Relaxed structures from a DFT study of interstitial Ti at the Frank partial of interstitial type in Si (Fd-3m)

They can include metastable forms and reference structures, such as a clean host or a free molecule. Learned potentials proposed many of the starting structures, and made any amorphous part.

The defect in the dipole's cell (Si624Ti, net moment 2 μB), relaxed in r2SCAN:
625
Lattice="20.0514 -20.3168 -0.0005 20.2121 20.3168 -0.0013 0 0 15.3992" pbc="T T T"
Si 25.356 -12.399 0.02
Si 18.64 -9.768 0.017
Si 14.123 -9.149 0.001
Si 20.887 -9.027 0.038
Si 14.138 -6.761 0.041
Si 27.944 3.048 0.037
Si 25.553 6.812 0.045
Si 18.8 9.022 0.036
Si 25.578 9.201 -0.002
Si 21.048 9.775 0.014
Si 14.337 12.396 0.021
Si 25.371 -10.058 0.058
Si 27.657 -9.533 0.102
Si 27.655 -7.153 0.12
Si 20.908 -6.682 0.078
Si 29.922 -6.582 0.133
Si 23.183 -6.012 0.1
Si 16.372 -5.894 0.066
Si 23.22 -3.648 0.14
Si 16.386 -3.516 0.117
Si 11.802 -2.808 0.119
Si 18.664 -2.739 0.128
Si 21.042 2.755 0.126
Si 23.318 3.542 0.122
Si 16.456 3.604 0.138
Si 23.327 5.923 0.063
Si 16.498 5.98 0.098
Si 9.778 6.557 0.131
Si 18.776 6.671 0.076
Si 12.043 7.136 0.118
Si 12.04 9.517 0.102
Si 14.323 10.052 0.058
Si 29.941 -4.192 0.181
Si 25.499 -2.98 0.153
Si 18.712 -0.367 0.192
Si 20.986 0.384 0.205
Si 14.169 2.894 0.166
Si 9.758 4.161 0.176
Si 25.481 -0.611 0.294
Si 14.178 0.473 0.279
Si 11.916 -0.294 0.425
Si 27.777 -0.021 0.507
Si 8.298 -1.335 1.471
Si 31.361 1.356 1.488
Si 6.01 -1.133 1.596
Si 33.653 1.151 1.613
Si 35.841 -1.944 1.746
Si 33.732 -1.112 1.67
Si 5.95 1.128 1.654
Si 3.839 1.956 1.739
Si 37.803 1.979 1.736
Si 22.084 18.354 1.732
Si 19.739 -19.146 1.752
Si 17.555 -15.996 1.837
Si 6.385 -4.759 1.839
Si 8.505 -3.629 1.839
Si 31.168 3.664 1.815
Si 33.294 4.786 1.834
Si 22.128 16.013 1.834
Si 19.936 19.161 1.752
Si 24.116 -16.062 1.869
Si 19.75 -15.206 1.855
Si 26.441 -13.256 1.944
Si 13.076 -13.202 1.863
Si 19.749 -12.876 1.897
Si 15.26 -12.23 1.887
Si 21.984 -12.151 1.919
Si 15.271 -9.872 1.924
Si 10.81 -9.563 1.888
Si 17.499 -9.019 1.946
Si 10.857 -7.186 1.886
Si 33.33 -4.738 1.901
Si 35.623 -4.245 1.871
Si 6.361 4.737 1.898
Si 28.842 7.231 1.879
Si 22.196 9.038 1.943
Si 28.887 9.606 1.888
Si 24.421 9.903 1.921
Si 17.706 12.155 1.918
Si 24.43 12.258 1.884
Si 19.939 12.886 1.895
Si 26.614 13.233 1.863
Si 13.253 13.253 1.947
Si 19.935 15.218 1.853
Si 28.741 -10.449 2.031
Si 22.006 -9.817 1.961
Si 24.282 -9.196 1.987
Si 31.004 -7.51 2.044
Si 24.303 -6.836 2.023
Si 17.517 -6.657 1.988
Si 12.979 -6.026 1.969
Si 19.78 -5.887 2.007
Si 12.969 -3.591 2.034
Si 19.814 -3.521 2.049
Si 15.23 -2.735 2.049
Si 24.5 2.748 2.028
Si 19.888 3.532 2.047
Si 26.752 3.641 1.994
Si 19.918 5.896 2.005
Si 26.721 6.067 1.966
Si 13.111 6.203 2.046
Si 22.178 6.676 1.985
Si 15.39 6.825 2.02
Si 8.694 7.49 2.041
Si 15.412 9.188 1.984
Si 17.686 9.819 1.959
Si 10.957 10.431 2.032
Si 26.585 -6.226 2.05
Si 26.617 -3.824 2.083
Si 22.103 -2.797 2.065
Si 22.138 -0.416 2.123
Si 17.573 0.423 2.124
Si 17.6 2.799 2.066
Si 10.794 3.155 2.135
Si 13.073 3.798 2.082
Si 28.902 -3.207 2.151
Si 15.307 -0.34 2.176
Si 24.407 0.346 2.166
Si 10.878 0.718 2.425
Si 28.838 -0.803 2.504
Si 8.825 -0.066 3.334
Si 30.87 0.079 3.359
Si 5.032 -1.921 3.544
Si 32.539 -1.59 3.592
Si 2.877 -1.154 3.647
Si 7.151 1.597 3.573
Si 34.643 1.941 3.554
Si 20.752 -18.343 3.682
Si 36.839 -1.142 3.67
Si 2.839 1.157 3.664
Si 36.798 1.172 3.652
Si 34.5 4.233 3.75
Si 18.925 18.357 3.682
Si 20.827 -16.001 3.776
Si 23.045 -15.266 3.797
Si 16.459 -15.228 3.766
Si 23.076 -12.953 3.841
Si 16.427 -12.906 3.807
Si 18.64 -12.101 3.826
Si 11.954 -10.227 3.814
Si 9.709 -6.532 3.801
Si 5.18 -4.21 3.755
Si 9.728 -4.144 3.787
Si 32.245 -3.878 3.822
Si 7.445 3.881 3.819
Si 29.965 4.173 3.777
Si 29.986 6.565 3.795
Si 32.121 7.725 3.792
Si 25.58 9.197 3.849
Si 27.741 10.262 3.813
Si 21.051 12.116 3.824
Si 27.786 12.625 3.793
Si 23.261 12.929 3.805
Si 16.615 12.958 3.84
Si 23.224 15.25 3.764
Si 16.643 15.272 3.797
Si 18.857 16.014 3.774
Si 25.356 -12.4 3.871
Si 25.372 -10.058 3.909
Si 18.647 -9.76 3.867
Si 14.115 -9.162 3.852
Si 20.895 -9.014 3.888
Si 14.134 -6.77 3.891
Si 20.921 -6.663 3.928
Si 23.2 -5.978 3.949
Si 16.368 -5.899 3.916
Si 27.897 2.831 3.943
Si 23.332 3.527 3.948
Si 23.336 5.913 3.907
Si 16.497 5.979 3.948
Si 18.775 6.671 3.926
Si 25.564 6.807 3.883
Si 18.8 9.022 3.886
Si 21.047 9.775 3.864
Si 14.323 10.052 3.908
Si 14.338 12.395 3.871
Si 27.657 -9.533 3.954
Si 27.655 -7.154 3.971
Si 29.922 -6.585 3.988
Si 29.939 -4.196 4.038
Si 23.244 -3.602 3.989
Si 16.383 -3.519 3.967
Si 25.53 -2.895 4.013
Si 11.801 -2.809 3.969
Si 18.662 -2.74 3.977
Si 18.716 -0.368 4.039
Si 20.992 0.376 4.038
Si 21.049 2.75 3.97
Si 14.168 2.893 4.016
Si 16.455 3.603 3.988
Si 9.759 4.161 4.026
Si 9.778 6.556 3.981
Si 12.043 7.135 3.968
Si 12.041 9.515 3.952
Si 25.523 -0.471 4.127
Si 14.177 0.472 4.128
Si 11.916 -0.295 4.274
Si 27.78 0.305 4.285
Si 8.298 -1.335 5.321
Si 31.388 1.354 5.343
Si 6.01 -1.132 5.446
Si 33.735 -1.114 5.521
Si 5.949 1.129 5.504
Si 33.674 1.149 5.462
Si 19.738 -19.144 5.604
Si 35.843 -1.946 5.596
Si 3.838 1.956 5.59
Si 37.802 1.981 5.588
Si 22.082 18.356 5.582
Si 19.934 19.162 5.603
Si 24.116 -16.062 5.719
Si 17.554 -15.994 5.686
Si 19.75 -15.204 5.704
Si 13.077 -13.204 5.714
Si 19.751 -12.873 5.747
Si 15.261 -12.23 5.736
Si 10.809 -9.569 5.738
Si 10.856 -7.19 5.735
Si 6.385 -4.76 5.689
Si 33.331 -4.736 5.748
Si 35.625 -4.247 5.72
Si 8.504 -3.629 5.688
Si 31.184 3.655 5.683
Si 6.361 4.737 5.748
Si 33.302 4.786 5.687
Si 28.839 7.219 5.73
Si 28.887 9.599 5.735
Si 24.429 12.258 5.733
Si 19.938 12.887 5.744
Si 26.613 13.233 5.712
Si 19.934 15.219 5.703
Si 22.126 16.016 5.681
Si 26.442 -13.256 5.794
Si 21.986 -12.147 5.769
Si 15.271 -9.873 5.773
Si 22.009 -9.812 5.81
Si 24.285 -9.188 5.835
Si 17.5 -9.019 5.795
Si 17.518 -6.657 5.837
Si 12.978 -6.029 5.819
Si 26.718 6.055 5.807
Si 22.182 6.67 5.828
Si 22.197 9.034 5.79
Si 15.412 9.187 5.834
Si 17.686 9.819 5.808
Si 24.421 9.902 5.768
Si 17.705 12.155 5.768
Si 13.253 13.254 5.796
Si 28.742 -10.449 5.882
Si 31.005 -7.512 5.894
Si 24.308 -6.825 5.87
Si 26.588 -6.209 5.896
Si 19.781 -5.884 5.856
Si 26.624 -3.8 5.93
Si 12.969 -3.592 5.884
Si 19.814 -3.52 5.898
Si 22.102 -2.79 5.916
Si 15.229 -2.736 5.899
Si 24.474 2.749 5.889
Si 17.602 2.798 5.913
Si 19.891 3.53 5.891
Si 26.73 3.614 5.866
Si 13.074 3.796 5.931
Si 19.92 5.894 5.852
Si 13.111 6.202 5.896
Si 15.39 6.824 5.869
Si 8.695 7.49 5.892
Si 10.958 10.429 5.883
Si 28.902 -3.159 5.985
Si 22.128 -0.413 5.972
Si 15.307 -0.341 6.025
Si 17.574 0.421 5.971
Si 24.392 0.352 6.022
Si 10.794 3.154 5.985
Si 28.817 -0.714 6.28
Si 10.879 0.718 6.275
Si 8.826 -0.065 7.183
Si 30.859 0.08 7.205
Si 5.032 -1.92 7.393
Si 32.532 -1.587 7.439
Si 7.151 1.597 7.423
Si 34.643 1.94 7.411
Si 20.75 -18.342 7.534
Si 2.876 -1.155 7.498
Si 36.837 -1.142 7.521
Si 2.837 1.157 7.515
Si 36.798 1.172 7.505
Si 18.924 18.356 7.534
Si 20.828 -16 7.624
Si 23.045 -15.264 7.646
Si 16.46 -15.228 7.617
Si 9.708 -6.534 7.65
Si 5.179 -4.208 7.603
Si 9.728 -4.145 7.636
Si 29.964 4.175 7.633
Si 34.503 4.232 7.605
Si 29.986 6.566 7.647
Si 32.121 7.726 7.642
Si 27.785 12.622 7.641
Si 23.258 12.936 7.649
Si 16.643 15.272 7.648
Si 23.221 15.255 7.611
Si 18.858 16.014 7.624
Si 23.077 -12.951 7.69
Si 16.427 -12.906 7.657
Si 25.357 -12.397 7.719
Si 18.64 -12.1 7.675
Si 11.955 -10.227 7.664
Si 18.647 -9.759 7.717
Si 14.116 -9.162 7.701
Si 20.896 -9.013 7.738
Si 14.134 -6.77 7.74
Si 32.25 -3.876 7.671
Si 7.445 3.88 7.669
Si 25.563 6.798 7.727
Si 18.799 9.021 7.735
Si 25.579 9.192 7.693
Si 21.046 9.774 7.71
Si 27.741 10.258 7.66
Si 21.05 12.116 7.671
Si 14.338 12.396 7.72
Si 16.616 12.958 7.691
Si 25.373 -10.054 7.757
Si 27.657 -9.527 7.801
Si 27.654 -7.144 7.817
Si 20.922 -6.662 7.777
Si 29.92 -6.572 7.828
Si 23.202 -5.975 7.798
Si 16.369 -5.899 7.765
Si 23.244 -3.599 7.838
Si 16.384 -3.519 7.816
Si 11.801 -2.81 7.818
Si 18.662 -2.739 7.826
Si 21.04 2.751 7.822
Si 27.891 2.843 7.816
Si 23.316 3.535 7.805
Si 16.458 3.603 7.837
Si 23.331 5.917 7.759
Si 16.498 5.978 7.797
Si 9.779 6.555 7.83
Si 18.776 6.67 7.773
Si 12.044 7.133 7.818
Si 12.042 9.512 7.801
Si 14.324 10.052 7.757
Si 29.94 -4.176 7.867
Si 25.53 -2.889 7.864
Si 18.712 -0.367 7.889
Si 20.985 0.378 7.887
Si 14.17 2.893 7.865
Si 9.759 4.16 7.875
Si 25.516 -0.467 7.98
Si 14.179 0.472 7.978
Si 11.917 -0.295 8.124
Si 27.769 0.317 8.112
Si 8.298 -1.334 9.17
Si 31.372 1.356 9.199
Si 6.011 -1.132 9.296
Si 33.661 1.149 9.314
Si 35.835 -1.944 9.446
Si 33.723 -1.114 9.373
Si 5.95 1.128 9.354
Si 3.839 1.956 9.439
Si 37.8 1.98 9.442
Si 22.083 18.354 9.433
Si 19.736 -19.145 9.455
Si 17.558 -15.995 9.535
Si 6.384 -4.757 9.536
Si 8.504 -3.628 9.537
Si 31.18 3.659 9.54
Si 33.301 4.788 9.539
Si 22.127 16.014 9.534
Si 19.935 19.161 9.453
Si 24.116 -16.062 9.568
Si 19.753 -15.204 9.553
Si 26.441 -13.256 9.643
Si 13.077 -13.202 9.565
Si 19.752 -12.873 9.596
Si 15.261 -12.229 9.586
Si 21.987 -12.147 9.618
Si 15.271 -9.871 9.623
Si 10.81 -9.565 9.588
Si 17.5 -9.018 9.645
Si 10.858 -7.187 9.584
Si 33.331 -4.737 9.598
Si 35.624 -4.247 9.569
Si 6.361 4.736 9.597
Si 28.84 7.225 9.582
Si 22.194 9.039 9.639
Si 28.889 9.603 9.584
Si 24.415 9.916 9.605
Si 17.706 12.154 9.618
Si 24.426 12.268 9.575
Si 19.939 12.886 9.594
Si 26.613 13.236 9.559
Si 13.253 13.253 9.644
Si 19.934 15.218 9.553
Si 28.741 -10.45 9.728
Si 22.009 -9.812 9.659
Si 24.285 -9.188 9.684
Si 31.005 -7.512 9.734
Si 24.308 -6.825 9.719
Si 17.519 -6.657 9.686
Si 26.588 -6.21 9.747
Si 12.979 -6.027 9.668
Si 19.781 -5.884 9.705
Si 12.969 -3.591 9.733
Si 19.814 -3.52 9.747
Si 15.23 -2.735 9.748
Si 24.471 2.752 9.735
Si 19.891 3.532 9.746
Si 26.717 3.629 9.732
Si 19.917 5.897 9.701
Si 26.716 6.069 9.658
Si 13.111 6.202 9.746
Si 22.176 6.676 9.678
Si 15.391 6.824 9.719
Si 8.694 7.489 9.739
Si 15.412 9.188 9.684
Si 17.686 9.819 9.658
Si 10.958 10.429 9.726
Si 26.621 -3.799 9.78
Si 28.907 -3.189 9.831
Si 22.102 -2.79 9.765
Si 22.124 -0.413 9.818
Si 17.575 0.422 9.822
Si 17.602 2.799 9.766
Si 10.794 3.154 9.835
Si 13.074 3.797 9.781
Si 15.308 -0.34 9.876
Si 24.384 0.357 9.875
Si 28.854 -0.741 10.062
Si 10.879 0.718 10.124
Si 8.826 -0.066 11.033
Si 30.857 0.085 11.073
Si 5.033 -1.922 11.243
Si 32.524 -1.59 11.294
Si 2.878 -1.155 11.348
Si 7.152 1.597 11.273
Si 34.629 1.939 11.267
Si 20.752 -18.343 11.383
Si 36.835 -1.143 11.37
Si 2.839 1.157 11.364
Si 36.788 1.171 11.356
Si 18.922 18.356 11.382
Si 20.827 -16.002 11.475
Si 23.044 -15.266 11.496
Si 16.465 -15.228 11.465
Si 23.075 -12.953 11.54
Si 16.429 -12.905 11.506
Si 18.641 -12.1 11.524
Si 11.956 -10.221 11.515
Si 9.71 -6.527 11.498
Si 5.181 -4.21 11.454
Si 9.729 -4.14 11.485
Si 32.249 -3.881 11.521
Si 7.445 3.881 11.519
Si 29.968 4.189 11.493
Si 34.508 4.233 11.452
Si 29.991 6.578 11.5
Si 25.542 6.847 11.55
Si 32.124 7.732 11.493
Si 25.574 9.228 11.529
Si 27.742 10.273 11.504
Si 21.051 12.116 11.523
Si 27.787 12.633 11.487
Si 23.262 12.929 11.503
Si 16.615 12.958 11.54
Si 23.224 15.249 11.463
Si 16.642 15.272 11.498
Si 18.857 16.013 11.474
Si 25.355 -12.4 11.568
Si 25.371 -10.059 11.606
Si 18.647 -9.76 11.566
Si 27.656 -9.535 11.649
Si 14.117 -9.159 11.551
Si 20.896 -9.014 11.587
Si 14.135 -6.767 11.59
Si 20.921 -6.663 11.627
Si 23.201 -5.979 11.648
Si 16.369 -5.898 11.615
Si 23.328 3.541 11.649
Si 23.328 5.925 11.606
Si 16.498 5.98 11.647
Si 18.776 6.671 11.625
Si 18.8 9.022 11.586
Si 21.047 9.775 11.563
Si 14.324 10.052 11.607
Si 14.338 12.395 11.57
Si 27.655 -7.157 11.663
Si 29.923 -6.59 11.671
Si 29.944 -4.203 11.715
Si 23.244 -3.602 11.686
Si 16.384 -3.518 11.666
Si 25.531 -2.899 11.723
Si 11.802 -2.807 11.668
Si 18.662 -2.74 11.676
Si 18.714 -0.367 11.741
Si 20.99 0.382 11.734
Si 21.048 2.755 11.677
Si 14.169 2.893 11.716
Si 27.899 2.861 11.656
Si 16.456 3.604 11.687
Si 9.759 4.161 11.725
Si 9.778 6.557 11.68
Si 12.043 7.136 11.667
Si 12.041 9.516 11.65
Si 25.506 -0.477 11.82
Si 14.178 0.473 11.828
Si 27.831 0.249 11.881
Si 11.917 -0.293 11.974
Si 8.298 -1.335 13.02
Si 6.011 -1.133 13.146
Si 31.347 1.348 13.077
Si 33.724 -1.116 13.224
Si 5.951 1.128 13.203
Si 33.643 1.145 13.169
Si 19.737 -19.146 13.303
Si 35.835 -1.945 13.295
Si 3.84 1.956 13.289
Si 37.801 1.979 13.287
Si 22.083 18.353 13.282
Si 19.935 19.16 13.302
Si 24.116 -16.062 13.418
Si 17.555 -15.996 13.386
Si 19.75 -15.206 13.404
Si 13.083 -13.198 13.413
Si 19.749 -12.876 13.446
Si 15.265 -12.227 13.435
Si 10.812 -9.552 13.437
Si 10.859 -7.179 13.433
Si 6.386 -4.76 13.388
Si 33.33 -4.739 13.45
Si 35.623 -4.247 13.42
Si 8.505 -3.629 13.388
Si 31.197 3.664 13.387
Si 6.361 4.737 13.447
Si 33.311 4.792 13.384
Si 28.846 7.26 13.427
Si 28.888 9.627 13.431
Si 24.43 12.259 13.432
Si 19.939 12.887 13.445
Si 26.615 13.232 13.411
Si 19.934 15.218 13.403
Si 22.128 16.013 13.383
Si 26.441 -13.256 13.493
Si 21.984 -12.151 13.468
Si 15.273 -9.869 13.472
Si 22.005 -9.817 13.509
Si 24.282 -9.197 13.533
Si 17.501 -9.018 13.494
Si 17.519 -6.655 13.536
Si 12.981 -6.022 13.518
Si 26.715 3.797 13.545
Si 26.69 6.169 13.48
Si 22.179 6.675 13.531
Si 22.197 9.038 13.49
Si 15.412 9.188 13.534
Si 17.686 9.819 13.508
Si 24.422 9.903 13.466
Si 17.706 12.155 13.468
Si 13.253 13.252 13.495
Si 28.741 -10.449 13.579
Si 31.003 -7.509 13.589
Si 24.302 -6.836 13.569
Si 26.586 -6.231 13.591
Si 19.781 -5.886 13.555
Si 26.624 -3.832 13.623
Si 12.97 -3.588 13.583
Si 19.813 -3.52 13.597
Si 22.106 -2.804 13.618
Si 15.231 -2.733 13.598
Si 17.601 2.8 13.615
Si 24.474 2.8 13.597
Si 19.89 3.533 13.595
Si 13.073 3.798 13.631
Si 19.919 5.897 13.553
Si 13.111 6.204 13.596
Si 15.39 6.825 13.569
Si 8.694 7.49 13.59
Si 10.957 10.432 13.579
Si 28.912 -3.224 13.67
Si 22.102 -0.42 13.681
Si 15.308 -0.339 13.726
Si 24.361 0.338 13.736
Si 17.575 0.424 13.673
Si 10.794 3.155 13.685
Ti 26.838 1.148 13.921
Si 28.842 -0.847 14.01
Si 10.879 0.719 13.974
Si 8.826 -0.066 14.883
Si 30.833 0.047 14.934
Si 5.033 -1.922 15.093
Si 32.531 -1.594 15.146
Si 7.151 1.597 15.123
Si 34.636 1.938 15.109
Si 20.752 -18.343 15.231
Si 2.877 -1.156 15.197
Si 36.837 -1.143 15.218
Si 2.839 1.157 15.213
Si 36.793 1.17 15.202
Si 18.924 18.356 15.231
Si 20.827 -16.002 15.325
Si 23.044 -15.265 15.346
Si 16.459 -15.231 15.317
Si 9.71 -6.531 15.35
Si 5.181 -4.21 15.304
Si 9.729 -4.143 15.336
Si 34.503 4.23 15.303
Si 29.984 4.269 15.304
Si 30.015 6.628 15.34
Si 32.139 7.76 15.338
Si 27.786 12.627 15.342
Si 23.224 15.249 15.314
Si 16.642 15.273 15.348
Si 18.857 16.014 15.324
Si 23.075 -12.953 15.39
Si 16.424 -12.909 15.357
Si 18.636 -12.106 15.375
Si 11.965 -10.203 15.362
Si 32.249 -3.883 15.373
Si 7.445 3.881 15.369
Si 27.741 10.264 15.363
Si 21.051 12.116 15.373
Si 23.262 12.929 15.354
Si 16.615 12.959 15.39
